Relaxed crystal structures

Hf3Co4Sb3 (P3m1), relaxed in r2SCAN:
{"group": "P3m1", "cell": {"a": 4.317, "c": 10.564}, "sites": [["Hf", "1a", 0, 0, 0], ["Co", "1a", 0, 0, 0.2432], ["Sb", "1a", 0, 0, 0.4865], ["Co", "1a", 0, 0, 0.746], ["Hf", "1c", "2/3", "1/3", 0.3265], ["Co", "1c", "2/3", "1/3", 0.5778], ["Sb", "1c", "2/3", "1/3", 0.8341], ["Hf", "1b", "1/3", "2/3", 0.6534], ["Co", "1b", "1/3", "2/3", 0.9097], ["Sb", "1b", "1/3", "2/3", 0.1617]]}
